Relaxed structures from a DFT study of CH3CNHCH adsorbed on Ir(111)

They can include metastable forms and reference structures, such as a clean host or a free molecule. Learned potentials proposed many of the starting structures, and made any amorphous part.

A slab (C3H5Ir96N), relaxed in rev-vdW-DF2 with the first 64 atoms held:
105
Lattice="10.9144 0 0 -5.4572 9.4522 0 0 0 27.5" pbc="T T F"
Ir 1.364 0.788 6
Ir 4.093 0.788 6
Ir 6.822 0.788 6
Ir 9.55 0.788 6
Ir 0 3.151 6
Ir 2.729 3.151 6
Ir 5.457 3.151 6
Ir 8.186 3.151 6
Ir -1.364 5.514 6
Ir 1.364 5.514 6
Ir 4.093 5.514 6
Ir 6.822 5.514 6
Ir -2.729 7.877 6
Ir 0 7.877 6
Ir 2.729 7.877 6
Ir 5.457 7.877 6
Ir 0 0 8.228
Ir 2.729 0 8.228
Ir 5.457 0 8.228
Ir 8.186 0 8.228
Ir -1.364 2.363 8.228
Ir 1.364 2.363 8.228
Ir 4.093 2.363 8.228
Ir 6.822 2.363 8.228
Ir -2.729 4.726 8.228
Ir 0 4.726 8.228
Ir 2.729 4.726 8.228
Ir 5.457 4.726 8.228
Ir -4.093 7.089 8.228
Ir -1.364 7.089 8.228
Ir 1.364 7.089 8.228
Ir 4.093 7.089 8.228
Ir 0 1.575 10.456
Ir 2.729 1.575 10.456
Ir 5.457 1.575 10.456
Ir 8.186 1.575 10.456
Ir -1.364 3.938 10.456
Ir 1.364 3.938 10.456
Ir 4.093 3.938 10.456
Ir 6.822 3.938 10.456
Ir -2.729 6.301 10.456
Ir 0 6.301 10.456
Ir 2.729 6.301 10.456
Ir 5.457 6.301 10.456
Ir -4.093 8.665 10.456
Ir -1.364 8.665 10.456
Ir 1.364 8.665 10.456
Ir 4.093 8.665 10.456
Ir 1.364 0.788 12.684
Ir 4.093 0.788 12.684
Ir 6.822 0.788 12.684
Ir 9.55 0.788 12.684
Ir 0 3.151 12.684
Ir 2.729 3.151 12.684
Ir 5.457 3.151 12.684
Ir 8.186 3.151 12.684
Ir -1.364 5.514 12.684
Ir 1.364 5.514 12.684
Ir 4.093 5.514 12.684
Ir 6.822 5.514 12.684
Ir -2.729 7.877 12.684
Ir 0 7.877 12.684
Ir 2.729 7.877 12.684
Ir 5.457 7.877 12.684
Ir -1.364 2.362 14.898
Ir 1.375 2.363 14.897
Ir 4.105 2.372 14.905
Ir 6.824 2.372 14.901
Ir 0.002 4.717 14.91
Ir 2.748 4.725 14.903
Ir 5.462 4.73 14.933
Ir 8.173 4.719 14.901
Ir -1.37 7.072 14.9
Ir 1.375 7.074 14.903
Ir 4.104 7.079 14.905
Ir 6.816 7.076 14.909
Ir -5.452 9.442 14.893
Ir -2.724 9.445 14.901
Ir 0.003 9.449 14.889
Ir 2.731 9.447 14.904
Ir 5.472 1.5 17.049
Ir 0.014 1.573 17.078
Ir 2.732 1.562 17.084
Ir 8.205 1.56 17.085
Ir -1.367 3.925 17.083
Ir 1.392 3.921 17.08
Ir -2.701 6.287 17.078
Ir 0.01 6.287 17.082
Ir 2.725 6.288 17.08
Ir -1.35 8.638 17.08
Ir 1.373 8.639 17.08
Ir -4.068 8.68 17.07
Ir 4.093 8.684 17.067
Ir 4.114 3.906 17.203
Ir 6.827 3.904 17.205
Ir 5.463 6.362 17.235
C 5.474 3.843 18.802
C 5.47 6.218 19.19
H 5.473 2.935 19.419
N 5.47 4.979 19.668
H -4.572 7.982 20.011
H 4.581 7.966 20.025
C 5.469 7.333 20.182
H 5.468 4.816 20.68
H 5.481 6.971 21.225

A slab (C3H5Ir96N), relaxed in rev-vdW-DF2 with the first 64 atoms held:
105
Lattice="10.9144 0 0 -5.4572 9.4522 0 0 0 27.5" pbc="T T F"
Ir 1.364 0.788 6
Ir 4.093 0.788 6
Ir 6.822 0.788 6
Ir 9.55 0.788 6
Ir 0 3.151 6
Ir 2.729 3.151 6
Ir 5.457 3.151 6
Ir 8.186 3.151 6
Ir -1.364 5.514 6
Ir 1.364 5.514 6
Ir 4.093 5.514 6
Ir 6.822 5.514 6
Ir -2.729 7.877 6
Ir 0 7.877 6
Ir 2.729 7.877 6
Ir 5.457 7.877 6
Ir 0 0 8.228
Ir 2.729 0 8.228
Ir 5.457 0 8.228
Ir 8.186 0 8.228
Ir -1.364 2.363 8.228
Ir 1.364 2.363 8.228
Ir 4.093 2.363 8.228
Ir 6.822 2.363 8.228
Ir -2.729 4.726 8.228
Ir 0 4.726 8.228
Ir 2.729 4.726 8.228
Ir 5.457 4.726 8.228
Ir -4.093 7.089 8.228
Ir -1.364 7.089 8.228
Ir 1.364 7.089 8.228
Ir 4.093 7.089 8.228
Ir 0 1.575 10.456
Ir 2.729 1.575 10.456
Ir 5.457 1.575 10.456
Ir 8.186 1.575 10.456
Ir -1.364 3.938 10.456
Ir 1.364 3.938 10.456
Ir 4.093 3.938 10.456
Ir 6.822 3.938 10.456
Ir -2.729 6.301 10.456
Ir 0 6.301 10.456
Ir 2.729 6.301 10.456
Ir 5.457 6.301 10.456
Ir -4.093 8.665 10.456
Ir -1.364 8.665 10.456
Ir 1.364 8.665 10.456
Ir 4.093 8.665 10.456
Ir 1.364 0.788 12.684
Ir 4.093 0.788 12.684
Ir 6.822 0.788 12.684
Ir 9.55 0.788 12.684
Ir 0 3.151 12.684
Ir 2.729 3.151 12.684
Ir 5.457 3.151 12.684
Ir 8.186 3.151 12.684
Ir -1.364 5.514 12.684
Ir 1.364 5.514 12.684
Ir 4.093 5.514 12.684
Ir 6.822 5.514 12.684
Ir -2.729 7.877 12.684
Ir 0 7.877 12.684
Ir 2.729 7.877 12.684
Ir 5.457 7.877 12.684
Ir 8.188 0.004 14.899
Ir -1.366 2.366 14.897
Ir 1.371 2.359 14.896
Ir 4.106 2.364 14.897
Ir 6.83 2.377 14.918
Ir -2.73 4.728 14.931
Ir -0.004 4.726 14.894
Ir 2.74 4.724 14.9
Ir 5.489 4.715 14.916
Ir -4.067 7.069 14.915
Ir -1.373 7.075 14.918
Ir 1.363 7.087 14.896
Ir 4.111 7.079 14.902
Ir -5.45 9.444 14.899
Ir -2.722 9.441 14.896
Ir 0.006 9.449 14.899
Ir 8.211 1.546 17.079
Ir 0.018 1.566 17.08
Ir 2.743 1.568 17.079
Ir 5.459 1.553 17.08
Ir -1.304 3.909 17.071
Ir 1.382 3.928 17.079
Ir 4.085 3.924 17.079
Ir 0.04 6.292 17.075
Ir 2.74 6.297 17.078
Ir 5.436 6.317 17.071
Ir -4.084 8.676 17.078
Ir -1.347 8.674 17.076
Ir 1.379 8.656 17.079
Ir 4.104 8.657 17.079
Ir 6.819 3.924 17.254
Ir -2.709 6.314 17.29
C 6.95 4.057 19.154
C -2.725 6.141 19.211
H 6.526 3.317 19.845
N 7.571 5.076 19.818
H -2.242 8.124 19.869
H -0.977 6.926 20.141
C -2.069 7.081 20.174
H 7.585 5.042 20.842
H -2.416 6.94 21.212

A slab (C3H5Ir96N), relaxed in rev-vdW-DF2 with the first 64 atoms held:
105
Lattice="10.9144 0 0 -5.4572 9.4522 0 0 0 27.5" pbc="T T F"
Ir 1.364 0.788 6
Ir 4.093 0.788 6
Ir 6.822 0.788 6
Ir 9.55 0.788 6
Ir 0 3.151 6
Ir 2.729 3.151 6
Ir 5.457 3.151 6
Ir 8.186 3.151 6
Ir -1.364 5.514 6
Ir 1.364 5.514 6
Ir 4.093 5.514 6
Ir 6.822 5.514 6
Ir -2.729 7.877 6
Ir 0 7.877 6
Ir 2.729 7.877 6
Ir 5.457 7.877 6
Ir 0 0 8.228
Ir 2.729 0 8.228
Ir 5.457 0 8.228
Ir 8.186 0 8.228
Ir -1.364 2.363 8.228
Ir 1.364 2.363 8.228
Ir 4.093 2.363 8.228
Ir 6.822 2.363 8.228
Ir -2.729 4.726 8.228
Ir 0 4.726 8.228
Ir 2.729 4.726 8.228
Ir 5.457 4.726 8.228
Ir -4.093 7.089 8.228
Ir -1.364 7.089 8.228
Ir 1.364 7.089 8.228
Ir 4.093 7.089 8.228
Ir 0 1.575 10.456
Ir 2.729 1.575 10.456
Ir 5.457 1.575 10.456
Ir 8.186 1.575 10.456
Ir -1.364 3.938 10.456
Ir 1.364 3.938 10.456
Ir 4.093 3.938 10.456
Ir 6.822 3.938 10.456
Ir -2.729 6.301 10.456
Ir 0 6.301 10.456
Ir 2.729 6.301 10.456
Ir 5.457 6.301 10.456
Ir -4.093 8.665 10.456
Ir -1.364 8.665 10.456
Ir 1.364 8.665 10.456
Ir 4.093 8.665 10.456
Ir 1.364 0.788 12.684
Ir 4.093 0.788 12.684
Ir 6.822 0.788 12.684
Ir 9.55 0.788 12.684
Ir 0 3.151 12.684
Ir 2.729 3.151 12.684
Ir 5.457 3.151 12.684
Ir 8.186 3.151 12.684
Ir -1.364 5.514 12.684
Ir 1.364 5.514 12.684
Ir 4.093 5.514 12.684
Ir 6.822 5.514 12.684
Ir -2.729 7.877 12.684
Ir 0 7.877 12.684
Ir 2.729 7.877 12.684
Ir 5.457 7.877 12.684
Ir -1.361 2.363 14.894
Ir 1.367 2.358 14.904
Ir 4.098 2.354 14.893
Ir 6.827 2.357 14.901
Ir -2.719 4.735 14.901
Ir 0.003 4.736 14.897
Ir 2.73 4.726 14.896
Ir 5.467 4.727 14.896
Ir -4.071 7.086 14.907
Ir -1.36 7.091 14.935
Ir 1.349 7.079 14.906
Ir 4.095 7.079 14.911
Ir -5.446 9.436 14.901
Ir -2.718 9.443 14.902
Ir -0.004 9.44 14.905
Ir 2.723 9.434 14.898
Ir -1.349 3.863 17.047
Ir 0.012 1.545 17.078
Ir 8.197 1.545 17.078
Ir 2.729 1.597 17.069
Ir 5.483 1.592 17.072
Ir 1.387 3.925 17.081
Ir 4.107 3.935 17.078
Ir 6.822 3.928 17.08
Ir 2.728 6.286 17.085
Ir 5.484 6.283 17.082
Ir -4.097 8.649 17.079
Ir 1.393 8.648 17.077
Ir 4.103 8.651 17.081
Ir -2.698 6.268 17.223
Ir -0.002 6.267 17.223
Ir -1.358 8.726 17.207
C -1.345 6.185 18.864
C -1.345 8.585 19.135
H -1.344 4.019 19.288
N -1.345 7.374 19.671
C -1.35 4.998 19.811
H -1.341 9.414 19.853
H -2.259 5.005 20.439
H -0.452 5.008 20.454
H -1.34 7.258 20.689
